Relaxed structures from a DFT study of an adlayer of NO on Cu(111)

They can include metastable forms and reference structures, such as a clean host or a free molecule. Learned potentials proposed many of the starting structures, and made any amorphous part.

A slab (Cu64N8O8), relaxed in rev-vdW-DF2 with the first 32 atoms held:
80
Lattice="10.2041 0 0 -5.102 8.837 0 0 0 22.5" pbc="T T F"
Cu 1.276 0.736 6
Cu 3.826 0.736 6
Cu 6.378 0.736 6
Cu 8.929 0.736 6
Cu 0 2.946 6
Cu 2.551 2.946 6
Cu 5.102 2.946 6
Cu 7.653 2.946 6
Cu -1.276 5.155 6
Cu 1.275 5.155 6
Cu 3.826 5.155 6
Cu 6.378 5.155 6
Cu -2.551 7.364 6
Cu 0 7.364 6
Cu 2.551 7.364 6
Cu 5.102 7.364 6
Cu 0 0 8.083
Cu 2.551 0 8.083
Cu 5.102 0 8.083
Cu 7.653 0 8.083
Cu -1.276 2.209 8.083
Cu 1.275 2.209 8.083
Cu 3.826 2.209 8.083
Cu 6.378 2.209 8.083
Cu -2.551 4.418 8.083
Cu 0 4.418 8.083
Cu 2.551 4.418 8.083
Cu 5.102 4.418 8.083
Cu -3.827 6.628 8.083
Cu -1.276 6.628 8.083
Cu 1.276 6.628 8.083
Cu 3.826 6.628 8.083
Cu 1.24 3.702 10.15
Cu 6.342 3.703 10.15
Cu -0.019 1.483 10.188
Cu 2.535 1.461 10.152
Cu 5.083 1.484 10.188
Cu 7.637 1.461 10.152
Cu -1.273 3.702 10.152
Cu 3.829 3.702 10.152
Cu -2.57 5.902 10.188
Cu -0.016 5.879 10.152
Cu 2.532 5.902 10.188
Cu 5.086 5.879 10.152
Cu -3.824 8.12 10.152
Cu -1.311 8.121 10.15
Cu 1.278 8.121 10.152
Cu 3.791 8.121 10.15
Cu 2.53 2.959 12.088
Cu 7.631 2.959 12.088
Cu -0.022 7.376 12.088
Cu 5.08 7.376 12.088
Cu 3.805 0.747 12.301
Cu 6.354 0.75 12.316
Cu 8.907 0.747 12.302
Cu 1.252 0.75 12.316
Cu -0.02 2.961 12.301
Cu 5.082 2.961 12.301
Cu -1.299 5.168 12.317
Cu 1.253 5.165 12.301
Cu 3.804 5.168 12.316
Cu 6.354 5.165 12.301
Cu -2.572 7.377 12.302
Cu 2.53 7.377 12.301
N 2.528 0.013 13.643
N 7.63 0.013 13.643
N -0.024 1.488 13.65
N 5.078 1.488 13.65
N -0.023 4.433 13.643
N 5.078 4.432 13.643
N 2.527 5.904 13.65
N -2.575 5.904 13.65
O 2.529 0.013 14.844
O 7.632 0.013 14.844
O -0.027 1.489 14.85
O 5.074 1.489 14.85
O -0.021 4.43 14.845
O 5.081 4.431 14.845
O 2.523 5.907 14.85
O -2.578 5.907 14.85

A slab (Cu64N8O8), relaxed in rev-vdW-DF2 with the first 32 atoms held:
80
Lattice="10.2041 0 0 -5.102 8.837 0 0 0 22.5" pbc="T T F"
Cu 1.276 0.736 6
Cu 3.826 0.736 6
Cu 6.378 0.736 6
Cu 8.929 0.736 6
Cu 0 2.946 6
Cu 2.551 2.946 6
Cu 5.102 2.946 6
Cu 7.653 2.946 6
Cu -1.276 5.155 6
Cu 1.275 5.155 6
Cu 3.826 5.155 6
Cu 6.378 5.155 6
Cu -2.551 7.364 6
Cu 0 7.364 6
Cu 2.551 7.364 6
Cu 5.102 7.364 6
Cu 0 0 8.083
Cu 2.551 0 8.083
Cu 5.102 0 8.083
Cu 7.653 0 8.083
Cu -1.276 2.209 8.083
Cu 1.275 2.209 8.083
Cu 3.826 2.209 8.083
Cu 6.378 2.209 8.083
Cu -2.551 4.418 8.083
Cu 0 4.418 8.083
Cu 2.551 4.418 8.083
Cu 5.102 4.418 8.083
Cu -3.827 6.628 8.083
Cu -1.276 6.628 8.083
Cu 1.276 6.628 8.083
Cu 3.826 6.628 8.083
Cu -0.01 1.471 10.144
Cu -0.011 5.882 10.15
Cu -3.852 8.111 10.147
Cu -1.303 8.116 10.136
Cu 1.273 8.113 10.134
Cu 3.825 8.111 10.149
Cu 2.518 1.488 10.179
Cu 5.086 1.503 10.15
Cu 7.66 1.482 10.178
Cu -1.302 3.687 10.155
Cu 1.274 3.688 10.159
Cu 3.818 3.687 10.188
Cu 6.359 3.683 10.183
Cu -2.577 5.904 10.162
Cu 2.55 5.895 10.163
Cu 5.087 5.903 10.2
Cu 3.835 0.663 12.21
Cu 6.333 0.658 12.201
Cu -0.013 3.014 12.188
Cu -1.229 5.233 12.249
Cu -2.509 7.374 12.238
Cu -0.023 7.37 12.179
Cu 2.465 7.362 12.226
Cu 8.903 0.745 12.275
Cu 1.267 0.757 12.274
Cu 2.492 2.945 12.286
Cu 5.088 2.94 12.32
Cu 7.675 2.944 12.281
Cu 1.201 5.221 12.257
Cu 3.758 5.203 12.29
Cu 6.43 5.206 12.278
Cu 5.081 7.358 12.281
N -0.043 1.634 13.601
N 3.705 2.03 13.618
N 6.506 1.999 13.617
N -2.313 4.416 13.638
N 2.337 4.437 13.642
N 5.112 4.538 13.598
N -3.755 8.059 13.619
N 3.67 8.056 13.616
O -0.034 1.523 14.799
O 6.457 2.128 14.805
O 3.744 2.155 14.809
O -2.437 4.343 14.826
O 2.444 4.356 14.833
O 5.11 4.45 14.797
O -3.863 8.126 14.815
O 3.782 8.119 14.81

A slab (Cu64N8O8), relaxed in rev-vdW-DF2 with the first 32 atoms held:
80
Lattice="10.2041 0 0 -5.102 8.837 0 0 0 22.5" pbc="T T F"
Cu 1.276 0.736 6
Cu 3.826 0.736 6
Cu 6.378 0.736 6
Cu 8.929 0.736 6
Cu 0 2.946 6
Cu 2.551 2.946 6
Cu 5.102 2.946 6
Cu 7.653 2.946 6
Cu -1.276 5.155 6
Cu 1.275 5.155 6
Cu 3.826 5.155 6
Cu 6.378 5.155 6
Cu -2.551 7.364 6
Cu 0 7.364 6
Cu 2.551 7.364 6
Cu 5.102 7.364 6
Cu 0 0 8.083
Cu 2.551 0 8.083
Cu 5.102 0 8.083
Cu 7.653 0 8.083
Cu -1.276 2.209 8.083
Cu 1.275 2.209 8.083
Cu 3.826 2.209 8.083
Cu 6.378 2.209 8.083
Cu -2.551 4.418 8.083
Cu 0 4.418 8.083
Cu 2.551 4.418 8.083
Cu 5.102 4.418 8.083
Cu -3.827 6.628 8.083
Cu -1.276 6.628 8.083
Cu 1.276 6.628 8.083
Cu 3.826 6.628 8.083
Cu -0.025 1.487 10.154
Cu 2.549 1.47 10.151
Cu 5.079 1.485 10.191
Cu 7.654 1.476 10.15
Cu -1.278 3.68 10.151
Cu 1.252 3.695 10.191
Cu 3.827 3.685 10.15
Cu 6.353 3.696 10.153
Cu -2.574 5.904 10.191
Cu 0 5.894 10.15
Cu 2.526 5.906 10.153
Cu 5.1 5.889 10.15
Cu -3.826 8.103 10.15
Cu -1.3 8.115 10.154
Cu 1.273 8.098 10.151
Cu 3.803 8.114 10.191
Cu 1.287 0.729 12.177
Cu 6.339 0.758 12.189
Cu 7.664 2.939 12.176
Cu 2.513 2.968 12.188
Cu 3.838 5.148 12.176
Cu -1.315 5.177 12.19
Cu 0.012 7.358 12.177
Cu 5.063 7.386 12.188
Cu 3.81 0.741 12.338
Cu 8.916 0.749 12.334
Cu -0.016 2.951 12.338
Cu 5.089 2.956 12.334
Cu 1.263 5.166 12.333
Cu 6.361 5.16 12.337
Cu -2.565 7.376 12.336
Cu 2.534 7.369 12.339
N 7.542 0.067 13.621
N 0.107 1.409 13.628
N 3.714 2.275 13.621
N 6.481 3.619 13.628
N -0.114 4.486 13.621
N 2.657 5.827 13.628
N 6.265 6.694 13.622
N -1.17 8.035 13.629
O 7.554 0.064 14.825
O 0.085 1.418 14.83
O 3.726 2.272 14.825
O 6.459 3.628 14.831
O -0.1 4.483 14.825
O 2.635 5.835 14.83
O 6.276 6.691 14.826
O -1.193 8.045 14.831

A slab (Cu64N8O8), relaxed in rev-vdW-DF2 with the first 32 atoms held:
80
Lattice="10.2041 0 0 -5.102 8.837 0 0 0 22.5" pbc="T T F"
Cu 1.276 0.736 6
Cu 3.826 0.736 6
Cu 6.378 0.736 6
Cu 8.929 0.736 6
Cu 0 2.946 6
Cu 2.551 2.946 6
Cu 5.102 2.946 6
Cu 7.653 2.946 6
Cu -1.276 5.155 6
Cu 1.275 5.155 6
Cu 3.826 5.155 6
Cu 6.378 5.155 6
Cu -2.551 7.364 6
Cu 0 7.364 6
Cu 2.551 7.364 6
Cu 5.102 7.364 6
Cu 0 0 8.083
Cu 2.551 0 8.083
Cu 5.102 0 8.083
Cu 7.653 0 8.083
Cu -1.276 2.209 8.083
Cu 1.275 2.209 8.083
Cu 3.826 2.209 8.083
Cu 6.378 2.209 8.083
Cu -2.551 4.418 8.083
Cu 0 4.418 8.083
Cu 2.551 4.418 8.083
Cu 5.102 4.418 8.083
Cu -3.827 6.628 8.083
Cu -1.276 6.628 8.083
Cu 1.276 6.628 8.083
Cu 3.826 6.628 8.083
Cu 2.536 1.465 10.127
Cu -1.275 3.69 10.142
Cu 6.351 3.694 10.136
Cu 7.64 1.443 10.159
Cu -0.033 1.483 10.155
Cu 5.104 1.488 10.156
Cu 1.233 3.702 10.159
Cu 3.835 3.699 10.157
Cu -2.567 5.916 10.201
Cu -0.007 5.896 10.158
Cu 2.534 5.892 10.19
Cu 5.08 5.897 10.155
Cu -3.83 8.108 10.167
Cu -1.3 8.111 10.164
Cu 1.265 8.103 10.176
Cu 3.801 8.102 10.182
Cu 7.633 2.947 12.105
Cu 2.526 2.956 12.106
Cu 1.3 0.773 12.221
Cu 3.748 0.775 12.219
Cu -1.34 5.142 12.239
Cu 6.406 5.142 12.236
Cu 0.017 7.377 12.175
Cu 5.05 7.377 12.176
Cu 8.925 0.75 12.303
Cu 6.332 0.753 12.299
Cu -0.025 2.946 12.332
Cu 5.083 2.944 12.313
Cu 3.824 5.149 12.298
Cu 1.243 5.151 12.306
Cu 2.534 7.37 12.341
Cu -2.57 7.4 12.376
N 7.614 0.058 13.641
N 0.05 1.418 13.639
N 4.995 1.409 13.629
N 5.146 4.445 13.618
N -0.081 4.452 13.633
N 2.553 5.855 13.649
N -3.995 7.154 13.712
N -1.139 7.204 13.716
O 7.618 0.102 14.843
O -0.006 1.415 14.839
O 5.056 1.415 14.829
O -0.047 4.472 14.836
O 5.11 4.466 14.821
O 2.552 5.812 14.85
O -3.914 7.04 14.892
O -1.222 7.11 14.898

A slab (Cu64N10O10), relaxed in rev-vdW-DF2 with the first 32 atoms held:
84
Lattice="10.2041 0 0 -5.102 8.837 0 0 0 22.5" pbc="T T F"
Cu 1.276 0.736 6
Cu 3.826 0.736 6
Cu 6.378 0.736 6
Cu 8.929 0.736 6
Cu 0 2.946 6
Cu 2.551 2.946 6
Cu 5.102 2.946 6
Cu 7.653 2.946 6
Cu -1.276 5.155 6
Cu 1.275 5.155 6
Cu 3.826 5.155 6
Cu 6.378 5.155 6
Cu -2.551 7.364 6
Cu 0 7.364 6
Cu 2.551 7.364 6
Cu 5.102 7.364 6
Cu 0 0 8.083
Cu 2.551 0 8.083
Cu 5.102 0 8.083
Cu 7.653 0 8.083
Cu -1.276 2.209 8.083
Cu 1.275 2.209 8.083
Cu 3.826 2.209 8.083
Cu 6.378 2.209 8.083
Cu -2.551 4.418 8.083
Cu 0 4.418 8.083
Cu 2.551 4.418 8.083
Cu 5.102 4.418 8.083
Cu -3.827 6.628 8.083
Cu -1.276 6.628 8.083
Cu 1.276 6.628 8.083
Cu 3.826 6.628 8.083
Cu 2.541 1.449 10.126
Cu 1.241 3.702 10.123
Cu 3.842 3.703 10.126
Cu -0.015 1.478 10.165
Cu 5.09 1.48 10.164
Cu 7.64 1.472 10.165
Cu -1.28 3.702 10.17
Cu 6.359 3.704 10.168
Cu -2.564 5.899 10.236
Cu -0.019 5.885 10.17
Cu 2.539 5.902 10.166
Cu 5.099 5.888 10.171
Cu -3.825 8.104 10.171
Cu -1.303 8.105 10.168
Cu 1.27 8.113 10.166
Cu 3.806 8.113 10.167
Cu 2.535 2.955 12.041
Cu 7.638 2.912 12.164
Cu 0.022 7.394 12.164
Cu 5.054 7.392 12.167
Cu 6.366 0.743 12.311
Cu 8.907 0.741 12.3
Cu 1.255 0.776 12.265
Cu 3.817 0.771 12.259
Cu 0.009 2.931 12.258
Cu 5.067 2.937 12.259
Cu 1.292 5.154 12.258
Cu 3.782 5.152 12.265
Cu 2.536 7.381 12.3
Cu -1.28 5.157 12.372
Cu 6.358 5.159 12.354
Cu -2.564 7.38 12.354
N 2.537 0.232 13.649
N -0.04 1.463 13.64
N 5.099 1.475 13.634
N 4.895 4.315 13.648
N 2.54 5.931 13.64
N 7.634 0.011 13.661
N 7.653 4.197 13.665
N 0.221 4.291 13.653
N -1.084 6.738 13.665
N 6.184 6.74 13.662
O 2.545 0.246 14.844
O -0.022 1.478 14.838
O 5.072 1.491 14.833
O 0.23 4.285 14.848
O 4.886 4.301 14.844
O 2.536 5.908 14.838
O 7.639 0.008 14.86
O 7.635 4.315 14.855
O -1.195 6.695 14.855
O 6.284 6.682 14.852

A slab (Cu64N10O10), relaxed in rev-vdW-DF2 with the first 32 atoms held:
84
Lattice="10.2041 0 0 -5.102 8.837 0 0 0 22.5" pbc="T T F"
Cu 1.276 0.736 6
Cu 3.826 0.736 6
Cu 6.378 0.736 6
Cu 8.929 0.736 6
Cu 0 2.946 6
Cu 2.551 2.946 6
Cu 5.102 2.946 6
Cu 7.653 2.946 6
Cu -1.276 5.155 6
Cu 1.275 5.155 6
Cu 3.826 5.155 6
Cu 6.378 5.155 6
Cu -2.551 7.364 6
Cu 0 7.364 6
Cu 2.551 7.364 6
Cu 5.102 7.364 6
Cu 0 0 8.083
Cu 2.551 0 8.083
Cu 5.102 0 8.083
Cu 7.653 0 8.083
Cu -1.276 2.209 8.083
Cu 1.275 2.209 8.083
Cu 3.826 2.209 8.083
Cu 6.378 2.209 8.083
Cu -2.551 4.418 8.083
Cu 0 4.418 8.083
Cu 2.551 4.418 8.083
Cu 5.102 4.418 8.083
Cu -3.827 6.628 8.083
Cu -1.276 6.628 8.083
Cu 1.276 6.628 8.083
Cu 3.826 6.628 8.083
Cu -0.021 1.472 10.145
Cu -1.288 3.707 10.145
Cu -3.835 8.102 10.141
Cu 2.551 1.496 10.15
Cu 5.087 1.476 10.155
Cu 7.654 1.468 10.182
Cu 1.268 3.696 10.171
Cu 3.795 3.703 10.179
Cu 6.352 3.695 10.152
Cu -2.568 5.881 10.168
Cu -0.02 5.906 10.182
Cu 2.535 5.897 10.177
Cu 5.081 5.887 10.156
Cu -1.283 8.118 10.182
Cu 1.248 8.104 10.157
Cu 3.819 8.12 10.154
Cu 1.245 0.715 12.178
Cu 6.393 0.78 12.235
Cu 5.068 2.947 12.18
Cu 7.619 2.927 12.187
Cu 0.002 2.985 12.166
Cu -2.578 7.355 12.182
Cu 2.527 7.352 12.174
Cu 5.099 7.418 12.208
Cu 3.807 0.742 12.294
Cu 2.505 2.95 12.301
Cu -1.29 5.137 12.301
Cu 1.258 5.175 12.31
Cu 3.812 5.206 12.312
Cu 6.338 5.167 12.288
Cu 0.008 7.393 12.309
Cu 8.937 0.747 12.372
N 5.146 0.071 13.645
N 2.462 1.444 13.613
N 7.608 4.361 13.604
N -0.689 2.045 13.716
N 2.541 4.412 13.658
N -0.044 5.896 13.664
N 5.094 6.023 13.652
N 2.92 8.478 13.715
N 4.925 2.852 14.023
N -2.565 7.182 14.022
O 5.098 0.03 14.849
O 2.478 1.468 14.818
O 7.616 4.372 14.811
O -0.829 2.01 14.896
O 2.513 4.38 14.861
O -0.049 5.856 14.865
O 5.094 5.934 14.853
O 2.892 8.615 14.898
O 4.623 2.651 15.119
O -2.595 6.823 15.119

A slab (Cu64N10O10), relaxed in rev-vdW-DF2 with the first 32 atoms held:
84
Lattice="10.2041 0 0 -5.102 8.837 0 0 0 22.5" pbc="T T F"
Cu 1.276 0.736 6
Cu 3.826 0.736 6
Cu 6.378 0.736 6
Cu 8.929 0.736 6
Cu 0 2.946 6
Cu 2.551 2.946 6
Cu 5.102 2.946 6
Cu 7.653 2.946 6
Cu -1.276 5.155 6
Cu 1.275 5.155 6
Cu 3.826 5.155 6
Cu 6.378 5.155 6
Cu -2.551 7.364 6
Cu 0 7.364 6
Cu 2.551 7.364 6
Cu 5.102 7.364 6
Cu 0 0 8.083
Cu 2.551 0 8.083
Cu 5.102 0 8.083
Cu 7.653 0 8.083
Cu -1.276 2.209 8.083
Cu 1.275 2.209 8.083
Cu 3.826 2.209 8.083
Cu 6.378 2.209 8.083
Cu -2.551 4.418 8.083
Cu 0 4.418 8.083
Cu 2.551 4.418 8.083
Cu 5.102 4.418 8.083
Cu -3.827 6.628 8.083
Cu -1.276 6.628 8.083
Cu 1.276 6.628 8.083
Cu 3.826 6.628 8.083
Cu 2.542 1.466 10.147
Cu 1.255 3.697 10.15
Cu 3.83 3.695 10.128
Cu -0.016 1.479 10.162
Cu 5.089 1.482 10.163
Cu 7.64 1.476 10.164
Cu -1.278 3.702 10.164
Cu 6.353 3.7 10.167
Cu -2.562 5.9 10.215
Cu -0.018 5.883 10.164
Cu 2.542 5.897 10.162
Cu 5.091 5.884 10.169
Cu -3.824 8.109 10.166
Cu -1.304 8.108 10.163
Cu 1.271 8.111 10.16
Cu 3.81 8.112 10.165
Cu 2.506 2.932 12.112
Cu 7.637 2.914 12.172
Cu 0.023 7.394 12.16
Cu 5.054 7.388 12.173
Cu 6.376 0.749 12.285
Cu 8.912 0.744 12.291
Cu 1.247 0.755 12.267
Cu 3.845 0.753 12.258
Cu -0.008 2.942 12.264
Cu 5.088 2.984 12.274
Cu 6.316 5.134 12.326
Cu 1.284 5.185 12.263
Cu 3.835 5.151 12.287
Cu -2.587 7.369 12.339
Cu 2.55 7.38 12.277
Cu -1.307 5.145 12.352
N 7.652 0.009 13.643
N 2.549 0.21 13.637
N -0.04 1.471 13.639
N 5.163 1.465 13.646
N 3.518 3.53 13.648
N 7.543 4.232 13.649
N 0.169 4.333 13.646
N 2.544 5.977 13.645
N 6.16 6.639 13.645
N -1.11 6.732 13.64
O 7.647 0.002 14.842
O 2.54 0.203 14.833
O 5.138 1.417 14.842
O -0.027 1.481 14.838
O 3.518 3.524 14.84
O 0.155 4.319 14.841
O 7.582 4.355 14.841
O 2.505 5.987 14.842
O 6.29 6.622 14.837
O -1.205 6.69 14.832

A slab (Cu64N10O10), relaxed in rev-vdW-DF2 with the first 32 atoms held:
84
Lattice="10.2041 0 0 -5.102 8.837 0 0 0 22.5" pbc="T T F"
Cu 1.276 0.736 6
Cu 3.826 0.736 6
Cu 6.378 0.736 6
Cu 8.929 0.736 6
Cu 0 2.946 6
Cu 2.551 2.946 6
Cu 5.102 2.946 6
Cu 7.653 2.946 6
Cu -1.276 5.155 6
Cu 1.275 5.155 6
Cu 3.826 5.155 6
Cu 6.378 5.155 6
Cu -2.551 7.364 6
Cu 0 7.364 6
Cu 2.551 7.364 6
Cu 5.102 7.364 6
Cu 0 0 8.083
Cu 2.551 0 8.083
Cu 5.102 0 8.083
Cu 7.653 0 8.083
Cu -1.276 2.209 8.083
Cu 1.275 2.209 8.083
Cu 3.826 2.209 8.083
Cu 6.378 2.209 8.083
Cu -2.551 4.418 8.083
Cu 0 4.418 8.083
Cu 2.551 4.418 8.083
Cu 5.102 4.418 8.083
Cu -3.827 6.628 8.083
Cu -1.276 6.628 8.083
Cu 1.276 6.628 8.083
Cu 3.826 6.628 8.083
Cu -0.015 1.493 10.15
Cu 7.642 1.477 10.136
Cu -1.28 3.683 10.148
Cu 6.355 3.706 10.148
Cu -0.014 5.912 10.146
Cu 2.543 5.907 10.147
Cu 2.556 1.478 10.154
Cu 5.083 1.488 10.177
Cu 1.253 3.679 10.187
Cu 3.814 3.686 10.172
Cu -2.57 5.907 10.173
Cu 5.112 5.907 10.185
Cu -3.839 8.105 10.17
Cu -1.281 8.115 10.185
Cu 1.268 8.086 10.175
Cu 3.82 8.088 10.161
Cu 1.262 0.721 12.166
Cu 6.388 0.74 12.164
Cu 8.915 0.779 12.198
Cu 7.658 2.916 12.187
Cu 1.275 5.136 12.197
Cu -1.305 5.2 12.162
Cu 3.805 5.175 12.175
Cu 3.796 0.767 12.306
Cu -0.052 2.958 12.349
Cu 2.502 2.984 12.274
Cu 5.108 2.967 12.289
Cu 6.402 5.146 12.314
Cu -0.02 7.344 12.313
Cu -2.561 7.387 12.295
Cu 2.549 7.374 12.312
Cu 5.105 7.412 12.323
N 3.822 2.275 13.632
N 6.475 3.635 13.629
N 1.268 6.555 13.638
N 3.828 8.202 13.649
N 1.054 1.981 13.653
N -0.659 4.245 13.719
N 6.375 6.612 13.664
N -1.284 8.145 13.665
N 6.275 0.513 13.989
N 3.924 5.391 14.007
O 1.074 2.073 14.847
O 3.814 2.257 14.837
O 6.463 3.652 14.833
O 1.24 6.569 14.843
O -0.519 4.207 14.898
O -3.817 6.627 14.867
O -1.296 8.134 14.867
O 3.851 8.172 14.854
O 6.219 0.231 15.108
O 3.971 5.699 15.119

A slab (Cu64N12O12), relaxed in rev-vdW-DF2 with the first 32 atoms held:
88
Lattice="10.2041 0 0 -5.102 8.837 0 0 0 22.5" pbc="T T F"
Cu 1.276 0.736 6
Cu 3.826 0.736 6
Cu 6.378 0.736 6
Cu 8.929 0.736 6
Cu 0 2.946 6
Cu 2.551 2.946 6
Cu 5.102 2.946 6
Cu 7.653 2.946 6
Cu -1.276 5.155 6
Cu 1.275 5.155 6
Cu 3.826 5.155 6
Cu 6.378 5.155 6
Cu -2.551 7.364 6
Cu 0 7.364 6
Cu 2.551 7.364 6
Cu 5.102 7.364 6
Cu 0 0 8.083
Cu 2.551 0 8.083
Cu 5.102 0 8.083
Cu 7.653 0 8.083
Cu -1.276 2.209 8.083
Cu 1.275 2.209 8.083
Cu 3.826 2.209 8.083
Cu 6.378 2.209 8.083
Cu -2.551 4.418 8.083
Cu 0 4.418 8.083
Cu 2.551 4.418 8.083
Cu 5.102 4.418 8.083
Cu -3.827 6.628 8.083
Cu -1.276 6.628 8.083
Cu 1.276 6.628 8.083
Cu 3.826 6.628 8.083
Cu -1.282 3.686 10.142
Cu -0.009 1.466 10.157
Cu 2.545 1.477 10.16
Cu 5.087 1.477 10.161
Cu 7.649 1.47 10.155
Cu 1.276 3.693 10.159
Cu 3.819 3.689 10.169
Cu 6.36 3.696 10.158
Cu -2.571 5.9 10.159
Cu 0 5.896 10.157
Cu 2.548 5.901 10.184
Cu 5.088 5.9 10.186
Cu -3.836 8.104 10.169
Cu -1.286 8.112 10.161
Cu 1.267 8.106 10.164
Cu 3.817 8.098 10.185
Cu 1.256 0.739 12.249
Cu 6.378 0.738 12.234
Cu 0.005 2.941 12.186
Cu 7.636 2.944 12.184
Cu 5.094 2.965 12.241
Cu -1.283 5.173 12.186
Cu -2.569 7.364 12.239
Cu 0.002 7.362 12.235
Cu 3.817 0.743 12.288
Cu 8.922 0.804 12.264
Cu 2.539 2.968 12.251
Cu 1.213 5.129 12.265
Cu 6.418 5.135 12.275
Cu 3.824 5.203 12.293
Cu 5.061 7.348 12.296
Cu 2.579 7.352 12.292
N 0.019 0.046 13.643
N 7.617 0.079 13.642
N 2.444 1.538 13.615
N 5.194 1.536 13.612
N 2.53 4.389 13.646
N 1.202 6.632 13.641
N -1.282 7.983 13.612
N 5.15 4.352 13.656
N -3.744 6.627 13.652
N -0.17 3.094 14.132
N 7.798 3.053 14.119
N -1.246 4.911 14.138
O 0.056 0.059 14.84
O 7.572 0.083 14.838
O 2.476 1.518 14.811
O 5.163 1.523 14.807
O 2.54 4.348 14.842
O -3.718 6.676 14.848
O 1.172 6.67 14.836
O -1.286 8.014 14.806
O 5.116 4.309 14.851
O 0.214 2.842 15.205
O 7.419 2.804 15.192
O -1.243 5.381 15.207

A slab (Cu64N12O12), relaxed in rev-vdW-DF2 with the first 32 atoms held:
88
Lattice="10.2041 0 0 -5.102 8.837 0 0 0 22.5" pbc="T T F"
Cu 1.276 0.736 6
Cu 3.826 0.736 6
Cu 6.378 0.736 6
Cu 8.929 0.736 6
Cu 0 2.946 6
Cu 2.551 2.946 6
Cu 5.102 2.946 6
Cu 7.653 2.946 6
Cu -1.276 5.155 6
Cu 1.275 5.155 6
Cu 3.826 5.155 6
Cu 6.378 5.155 6
Cu -2.551 7.364 6
Cu 0 7.364 6
Cu 2.551 7.364 6
Cu 5.102 7.364 6
Cu 0 0 8.083
Cu 2.551 0 8.083
Cu 5.102 0 8.083
Cu 7.653 0 8.083
Cu -1.276 2.209 8.083
Cu 1.275 2.209 8.083
Cu 3.826 2.209 8.083
Cu 6.378 2.209 8.083
Cu -2.551 4.418 8.083
Cu 0 4.418 8.083
Cu 2.551 4.418 8.083
Cu 5.102 4.418 8.083
Cu -3.827 6.628 8.083
Cu -1.276 6.628 8.083
Cu 1.276 6.628 8.083
Cu 3.826 6.628 8.083
Cu -0.009 1.471 10.161
Cu 2.543 1.476 10.18
Cu 5.089 1.462 10.157
Cu 7.639 1.484 10.182
Cu -1.304 3.696 10.159
Cu 1.275 3.695 10.16
Cu 3.809 3.694 10.16
Cu 6.378 3.694 10.161
Cu -2.56 5.889 10.161
Cu -0.008 5.894 10.18
Cu 2.538 5.88 10.157
Cu 5.088 5.903 10.182
Cu -3.855 8.114 10.159
Cu -1.276 8.113 10.16
Cu 1.258 8.113 10.16
Cu 3.827 8.113 10.161
Cu 5.096 2.941 12.134
Cu -0.018 2.964 12.136
Cu -2.569 7.383 12.136
Cu 2.546 7.36 12.134
Cu 3.818 0.741 12.311
Cu 6.374 0.73 12.286
Cu 8.916 0.745 12.278
Cu 1.261 0.756 12.285
Cu 2.541 2.948 12.271
Cu 7.644 2.954 12.311
Cu 3.823 5.149 12.285
Cu -1.29 5.175 12.285
Cu 1.267 5.16 12.311
Cu 6.365 5.163 12.277
Cu -0.01 7.366 12.271
Cu 5.093 7.373 12.311
N -0.003 0.014 13.663
N 5.093 0.01 13.661
N 2.547 1.464 13.67
N 7.633 1.479 13.673
N -2.555 4.433 13.663
N 2.542 4.429 13.66
N -0.004 5.882 13.67
N 5.081 5.897 13.672
N 5.189 2.785 13.97
N -0.116 3.106 13.972
N 2.637 7.205 13.969
N -2.668 7.524 13.972
O 0.009 0.026 14.868
O 5.108 0.018 14.866
O 2.529 1.458 14.873
O 7.622 1.463 14.876
O -2.542 4.444 14.867
O 2.558 4.438 14.865
O -0.023 5.876 14.873
O 5.07 5.88 14.875
O 5.295 2.563 15.098
O -0.255 3.316 15.099
O 2.744 6.983 15.098
O -2.806 7.735 15.099

A slab (Cu64N12O12), relaxed in rev-vdW-DF2 with the first 32 atoms held:
88
Lattice="10.2041 0 0 -5.102 8.837 0 0 0 22.5" pbc="T T F"
Cu 1.276 0.736 6
Cu 3.826 0.736 6
Cu 6.378 0.736 6
Cu 8.929 0.736 6
Cu 0 2.946 6
Cu 2.551 2.946 6
Cu 5.102 2.946 6
Cu 7.653 2.946 6
Cu -1.276 5.155 6
Cu 1.275 5.155 6
Cu 3.826 5.155 6
Cu 6.378 5.155 6
Cu -2.551 7.364 6
Cu 0 7.364 6
Cu 2.551 7.364 6
Cu 5.102 7.364 6
Cu 0 0 8.083
Cu 2.551 0 8.083
Cu 5.102 0 8.083
Cu 7.653 0 8.083
Cu -1.276 2.209 8.083
Cu 1.275 2.209 8.083
Cu 3.826 2.209 8.083
Cu 6.378 2.209 8.083
Cu -2.551 4.418 8.083
Cu 0 4.418 8.083
Cu 2.551 4.418 8.083
Cu 5.102 4.418 8.083
Cu -3.827 6.628 8.083
Cu -1.276 6.628 8.083
Cu 1.276 6.628 8.083
Cu 3.826 6.628 8.083
Cu 0.005 1.479 10.14
Cu 5.076 1.482 10.137
Cu 7.651 1.479 10.135
Cu 1.27 8.091 10.15
Cu 2.542 1.478 10.165
Cu -1.286 3.685 10.15
Cu 1.273 3.696 10.174
Cu 3.819 3.695 10.187
Cu 6.367 3.691 10.173
Cu -2.573 5.899 10.161
Cu -0.006 5.889 10.168
Cu 2.55 5.888 10.199
Cu 5.088 5.892 10.201
Cu -3.846 8.111 10.173
Cu -1.285 8.115 10.155
Cu 3.822 8.086 10.17
Cu 6.425 0.728 12.166
Cu 8.878 0.777 12.191
Cu -0.003 2.94 12.195
Cu 5.111 2.917 12.247
Cu 7.651 2.929 12.216
Cu -1.297 5.173 12.197
Cu -2.554 7.389 12.22
Cu -0.005 7.381 12.224
Cu 1.244 0.75 12.256
Cu 3.848 0.76 12.29
Cu 2.543 2.946 12.254
Cu 6.42 5.131 12.306
Cu 1.208 5.156 12.309
Cu 3.826 5.155 12.33
Cu 2.535 7.436 12.284
Cu 5.117 7.399 12.299
N 5.318 1.406 13.634
N 2.461 1.491 13.624
N -3.697 6.646 13.646
N -1.276 7.998 13.623
N -0.124 0.293 13.663
N 2.458 4.328 13.661
N 5.22 4.263 13.676
N 1.183 6.727 13.652
N 3.799 6.707 13.66
N 7.705 2.909 14.119
N -0.183 3.256 14.159
N -1.139 4.859 14.153
O -0.015 0.22 14.848
O 5.208 1.423 14.823
O 2.504 1.474 14.819
O -3.725 6.719 14.838
O 1.162 6.757 14.847
O -1.279 8.032 14.815
O 2.512 4.319 14.854
O 5.143 4.273 14.869
O 3.829 6.697 14.854
O 7.369 2.781 15.223
O 0.183 2.95 15.233
O -1.257 5.324 15.225
